Relaxed structures from a DFT study of a vacancy of O in Al2O3 (R-3c)

They can include metastable forms, forms that only their symmetry keeps from distorting, and reference structures, such as a clean host or a free molecule. Many lattices were held, and may come from another functional. Learned potentials proposed many of the starting structures, and made any amorphous part.

A supercell with the defect (76 Al and 113 O atoms, charge -2), relaxed in r2SCAN:
189
Lattice="4.7596 10.9917 -4.3321 7.1393 -9.6178 -4.3321 -11.8989 -1.374 -4.3321" pbc="T T T"
Al -0.002 -0.003 -11.076
Al 0 -2.753 -10.594
Al -2.38 1.371 -10.592
Al 2.386 1.365 -10.591
O -3.102 -5.401 -9.757
O -0.912 -4.137 -9.755
O -3.084 -2.886 -9.792
O -0.732 -1.274 -9.763
O -3.305 -0.002 -9.772
O 1.454 -0.008 -9.752
O 6.23 0.011 -9.754
O -0.726 1.256 -9.761
O 1.644 -2.848 -9.747
O 4.031 -1.253 -9.748
O 4 1.258 -9.701
O 1.647 2.838 -9.747
O -3.114 2.85 -9.737
O -0.926 4.109 -9.742
O -3.113 5.378 -9.741
Al -4.754 -5.502 -8.908
Al 0.005 -5.517 -8.904
Al -2.39 -1.381 -8.916
Al 2.381 -1.367 -8.903
Al 7.139 -1.35 -8.922
Al -4.76 2.745 -8.88
Al -0.01 2.731 -8.898
Al 4.756 2.746 -8.897
Al -2.378 6.862 -8.908
Al -4.762 -8.256 -8.424
Al -2.378 -4.138 -8.44
Al 2.373 -4.106 -8.419
Al -4.749 -0.021 -8.44
Al -0.01 -0.003 -8.426
Al 4.762 0.012 -8.428
Al 9.516 0.011 -8.449
Al -2.377 4.098 -8.398
Al 2.372 4.102 -8.428
Al -4.757 8.25 -8.425
O -3.902 -1.507 -7.787
O -3.835 -9.624 -7.585
O -6.406 -8.358 -7.566
O -1.634 -8.365 -7.59
O -4.031 -6.78 -7.581
O 0.73 -6.74 -7.573
O -6.225 -5.513 -7.587
O -1.466 -5.505 -7.583
O -4.038 -4.277 -7.612
O 0.723 -4.227 -7.58
O 5.503 -4.199 -7.578
O -6.428 -2.654 -7.598
O -1.644 -2.664 -7.593
O 3.106 -2.621 -7.578
O 7.875 -2.632 -7.594
O 0.923 -1.374 -7.584
O 5.681 -1.369 -7.591
O 10.444 -1.375 -7.599
O -6.403 -0.124 -7.597
O -1.648 -0.123 -7.623
O 3.108 -0.11 -7.572
O 7.872 -0.112 -7.588
O 0.741 1.481 -7.596
O 5.481 1.493 -7.571
O 10.25 1.485 -7.59
O -1.455 2.729 -7.571
O 8.061 2.749 -7.569
O -6.21 2.751 -7.587
O 3.297 2.753 -7.569
O -4.042 4.02 -7.597
O 0.727 4.009 -7.579
O 5.479 4.023 -7.551
O -6.407 5.611 -7.582
O -1.655 5.6 -7.572
O 3.105 5.597 -7.582
O -3.838 6.875 -7.585
O 0.916 6.868 -7.576
O -6.409 8.132 -7.587
O -1.641 8.133 -7.591
O -4.032 9.721 -7.573
O 3.298 -5.431 -7.536
O -4.017 1.454 -7.55
Al -4.76 -2.778 -6.777
Al 9.524 -2.75 -6.751
Al -7.144 -6.874 -6.726
Al -2.374 -6.897 -6.749
Al 2.355 -6.789 -6.668
Al 0.004 -2.749 -6.736
Al 4.758 -2.728 -6.738
Al -7.104 1.369 -6.724
Al 2.373 1.376 -6.734
Al 7.136 1.371 -6.748
Al -4.752 5.497 -6.734
Al 0.001 5.502 -6.739
Al 4.754 5.504 -6.729
Al -2.367 9.628 -6.731
Al -2.385 1.291 -6.605
Al 2.358 -9.552 -6.374
Al -4.759 -5.514 -6.256
Al -0.018 -5.498 -6.26
Al -2.403 -1.471 -6.258
Al 2.372 -1.366 -6.253
Al 7.146 -1.372 -6.266
Al -9.498 2.734 -6.255
Al -0.016 2.752 -6.263
Al -2.373 6.892 -6.266
Al 2.375 6.886 -6.266
Al 4.759 -5.482 -6.241
Al -7.111 -1.377 -6.249
Al -4.728 2.742 -6.214
Al 4.76 2.751 -6.248
Al 7.138 6.87 -6.245
O -3.322 -2.947 -5.474
O -5.457 -1.527 -5.467
O 6.38 0.115 -5.465
O 4.027 -9.735 -5.416
O 6.403 -8.122 -5.415
O -0.927 -6.877 -5.411
O -3.111 -5.658 -5.413
O 1.628 -5.578 -5.392
O 6.419 -5.601 -5.415
O -5.52 -4.049 -5.432
O -0.725 -4.027 -5.41
O 4.034 -3.992 -5.402
O 1.472 -2.752 -5.414
O -8.062 -2.748 -5.416
O 6.222 -2.745 -5.422
O -10.245 -1.477 -5.414
O -0.694 -1.515 -5.419
O 4.025 -1.48 -5.42
O -7.849 0.096 -5.417
O 1.642 0.115 -5.409
O -10.436 1.371 -5.417
O -5.652 1.353 -5.444
O -0.887 1.38 -5.437
O 3.832 1.378 -5.412
O -7.851 2.629 -5.421
O 1.65 2.644 -5.417
O 6.413 2.639 -5.406
O -3.091 2.851 -5.443
O -5.487 4.25 -5.411
O 4.028 4.236 -5.408
O -0.704 4.263 -5.407
O 1.473 5.506 -5.414
O 6.212 5.499 -5.406
O -3.305 5.558 -5.403
O -0.724 6.773 -5.42
O 4.028 6.762 -5.418
O 1.649 8.364 -5.431
O 6.411 8.358 -5.411
O 3.845 9.62 -5.42
O 1.63 -8.098 -5.348
O 3.848 -6.791 -5.321
Al -4.123 -0.127 -5.087
Al 4.738 -8.237 -4.586
Al -2.379 -4.173 -4.571
Al 2.379 -4.112 -4.556
Al -9.491 0.012 -4.568
Al -0.046 0.016 -4.575
Al 4.759 -0.001 -4.575
Al 2.382 4.122 -4.571
Al -2.361 4.203 -4.56
Al 4.758 8.249 -4.576
Al 2.37 -6.872 -4.061
Al 4.757 -2.756 -4.092
Al -4.747 -2.724 -4.133
Al -0.003 -2.74 -4.093
Al -7.015 1.309 -4.09
Al 2.375 1.373 -4.089
Al 0.018 5.51 -4.096
Al 4.767 5.494 -4.087
Al -2.544 1.473 -4.036
O -1.652 -2.863 -3.254
O -3.972 -1.223 -3.343
O 3.302 0.002 -3.251
O 0.931 4.127 -3.25
O 3.116 5.385 -3.253
O 3.094 -5.375 -3.222
O 0.916 -4.112 -3.238
O 3.107 -2.856 -3.243
O 0.735 -1.26 -3.244
O -1.445 0.017 -3.249
O 0.733 1.276 -3.244
O -1.652 2.907 -3.235
O 3.121 2.856 -3.246
O -6.277 0.012 -3.134
O -4.007 1.418 -2.994
Al 2.383 -1.364 -2.406
Al -2.381 -1.345 -2.436
Al -0.004 2.757 -2.412
Al -0.003 0.008 -1.935
